Relaxed surfaces of Sb11Nb40Te4Rb2I2 (Imm2)

Miller indices refer to the conventional cell with roughly a = 5.2 Å, b = 91.5 Å, c = 5.2 Å. A slab's termination, or an adsorbate's site, needn't be the most stable one. Unless it was free, the lattice is the bulk crystal's, which may come from another functional.

A (010) slab (2 I, 40 Nb, 2 Rb, 11 Sb and 4 Te atoms), relaxed in PBEsol with the first 49 atoms held:
59
Lattice="5.2358 0 0 0 5.239 0 0 0 58.5445" pbc="T T F"
Te 4.392 0 14.674
Te 1.936 2.619 15.495
Nb 2.506 0 16.761
Nb 5.168 1.284 17.052
Nb 5.168 3.955 17.052
Nb 2.669 2.619 18.193
Nb 1.329 0 19.492
Nb 3.894 0 19.498
Sb 0.023 2.619 19.602
Nb 2.63 2.619 20.86
Sb 2.634 0 22.165
Nb 0.013 1.312 22.168
Nb 0.013 3.927 22.168
Nb 2.632 2.619 23.465
Nb 1.325 0 24.784
Nb 3.942 0 24.779
Sb 0.015 2.619 24.79
Nb 2.632 2.619 26.093
Sb 2.636 0 27.402
Nb 0.019 1.308 27.4
Nb 0.019 3.931 27.4
Nb 2.636 2.619 28.709
Nb 1.326 0 30.017
Nb 3.946 0 30.019
Sb 0.018 2.619 30.018
Nb 2.636 2.619 31.326
Sb 2.636 0 32.634
Nb 0.018 1.309 32.634
Nb 0.018 3.93 32.634
Nb 2.636 2.619 33.943
Nb 1.326 0 35.252
Nb 3.946 0 35.25
Sb 0.018 2.619 35.251
Nb 2.636 2.619 36.56
Sb 2.636 0 37.867
Nb 0.019 1.308 37.869
Nb 0.019 3.931 37.869
Nb 2.632 2.619 39.175
Nb 1.325 0 40.485
Nb 3.942 0 40.49
Sb 0.015 2.619 40.479
Nb 2.632 2.619 41.803
Sb 2.634 0 43.104
Nb 0.013 1.312 43.101
Nb 0.013 3.927 43.101
Nb 2.63 2.619 44.409
Sb 0.023 2.619 45.667
Nb 1.329 0 45.777
Nb 3.894 0 45.771
I 1.479 0 7.921
Rb 4.103 2.619 8.007
Rb 1.497 0 11.524
I 4.097 2.619 11.59
Nb 2.669 2.619 47.077
Nb 5.169 1.285 48.22
Nb 5.169 3.954 48.22
Nb 2.503 0 48.496
Te 1.942 2.619 49.773
Te 4.387 0 50.59
